Relaxed crystal structures

Sm4Mg3Co2 (P2/m), relaxed in r2SCAN:
{"group": "P2/m", "cell": {"a": 7.698, "b": 3.685, "c": 8.447, "beta": 109.18}, "sites": [["Sm", "2m", 0.0931, 0, 0.7216], ["Sm", "2m", 0.393, 0, 0.1809], ["Mg", "1b", 0, 0.5, 0], ["Mg", "2n", 0.297, 0.5, 0.5023], ["Co", "2n", 0.3531, 0.5, 0.8993]]}

Sm3Co2Ge4 (C2/m), relaxed in r2SCAN:
{"group": "C2/m", "cell": {"a": 10.876, "b": 4.194, "c": 8.179, "beta": 107.93}, "sites": [["Sm", "4i", 0.1226, 0, 0.1904], ["Sm", "2d", 0, 0.5, 0.5], ["Co", "4i", 0.8087, 0, 0.1352], ["Ge", "4i", 0.3969, 0, 0.101], ["Ge", "4i", 0.7881, 0, 0.4203]]}

Sm3Co2In4 (P-6), relaxed in r2SCAN:
{"group": "P-6", "cell": {"a": 7.938, "c": 3.746}, "sites": [["Sm", "3k", 0.3011, 0.2459, 0.5], ["In", "3j", 0.0824, 0.4141, 0], ["In", "1e", "2/3", "1/3", 0], ["Co", "1a", 0, 0, 0], ["Co", "1d", "1/3", "2/3", 0.5]]}

Co2Ni4Ge3 (P63/mcm), relaxed in r2SCAN:
{"group": "P6_3/mcm", "cell": {"a": 6.926, "c": 5.016}, "sites": [["Ni", "2b", 0, 0, 0], ["Co", "4d", "1/3", "2/3", 0], ["Ge", "6g", 0.3399, 0, 0.25], ["Ni", "6g", 0.675, 0, 0.25]]}

Co2Ni3Ga4 (P-31m), relaxed in r2SCAN:
{"group": "P-31m", "cell": {"a": 7.054, "c": 4.951}, "sites": [["Co", "1a", 0, 0, 0], ["Co", "1b", 0, 0, 0.5], ["Co", "2d", "1/3", "2/3", 0.5], ["Ga", "2c", "1/3", "2/3", 0], ["Ga", "6k", 0.3236, 0, 0.3179], ["Ni", "6k", 0.3431, 0, 0.8187]]}

Co2Ni3Al4 (P-31m), relaxed in r2SCAN:
{"group": "P-31m", "cell": {"a": 7.015, "c": 4.934}, "sites": [["Co", "1a", 0, 0, 0], ["Co", "1b", 0, 0, 0.5], ["Co", "2d", "1/3", "2/3", 0.5], ["Al", "2c", "1/3", "2/3", 0], ["Al", "6k", 0.3341, 0, 0.33], ["Ni", "6k", 0.3318, 0, 0.83]]}

Co2Ni3Al4 (C2/m), relaxed in r2SCAN:
{"group": "C2/m", "cell": {"a": 7.072, "b": 12.027, "c": 4.94, "beta": 88.19}, "sites": [["Co", "2a", 0, 0, 0], ["Co", "2c", 0, 0, 0.5], ["Co", "4i", 0.3299, 0, 0.8358], ["Al", "4i", 0.3348, 0, 0.3332], ["Al", "4g", 0, 0.3342, 0], ["Ni", "4h", 0, 0.3314, 0.5], ["Al", "8j", 0.8335, 0.1656, 0.3284], ["Ni", "8j", 0.8335, 0.1676, 0.8296]]}

Co2Ni3Zn4 (P2/m), relaxed in r2SCAN:
{"group": "P2/m", "cell": {"a": 4.173, "b": 8.08, "c": 6.304, "beta": 99.68}, "sites": [["Co", "1a", 0, 0, 0], ["Co", "1e", 0.5, 0.5, 0], ["Co", "2j", 0.5, 0.1608, 0], ["Zn", "2i", 0, 0.331, 0], ["Zn", "2m", 0.6737, 0, 0.3388], ["Zn", "4o", 0.6727, 0.3326, 0.3385], ["Ni", "2n", 0.1691, 0.5, 0.3298], ["Ni", "4o", 0.1677, 0.1658, 0.3284]]}

Co2Ni4Zn3 (P2/m), relaxed in r2SCAN:
{"group": "P2/m", "cell": {"a": 4.164, "b": 7.942, "c": 6.262, "beta": 99.06}, "sites": [["Co", "1a", 0, 0, 0], ["Co", "1e", 0.5, 0.5, 0], ["Ni", "2j", 0.5, 0.1641, 0], ["Co", "2i", 0, 0.33, 0], ["Zn", "2m", 0.6682, 0, 0.3335], ["Zn", "4o", 0.666, 0.3328, 0.3344], ["Ni", "2n", 0.1594, 0.5, 0.3265], ["Ni", "4o", 0.1643, 0.1665, 0.3281]]}

Co2Ni3Al4 (I4/mmm), relaxed in r2SCAN:
{"group": "I4/mmm", "cell": {"a": 2.862, "c": 25.669}, "sites": [["Ni", "2a", 0, 0, 0], ["Al", "4e", 0, 0, 0.4444], ["Ni", "4e", 0, 0, 0.1117], ["Al", "4e", 0, 0, 0.3327], ["Co", "4e", 0, 0, 0.2248]]}

Co2Ni3Al4 (Cmmm), relaxed in r2SCAN:
{"group": "Cmmm", "cell": {"a": 3.994, "b": 12.048, "c": 8.732}, "sites": [["Co", "2a", 0, 0, 0], ["Co", "2c", 0.5, 0, 0.5], ["Co", "4k", 0, 0, 0.3369], ["Ni", "4i", 0, 0.3324, 0], ["Ni", "8n", 0, 0.3315, 0.3339], ["Al", "4j", 0, 0.1651, 0.5], ["Al", "4l", 0, 0.5, 0.1684], ["Al", "8n", 0, 0.1662, 0.1666]]}
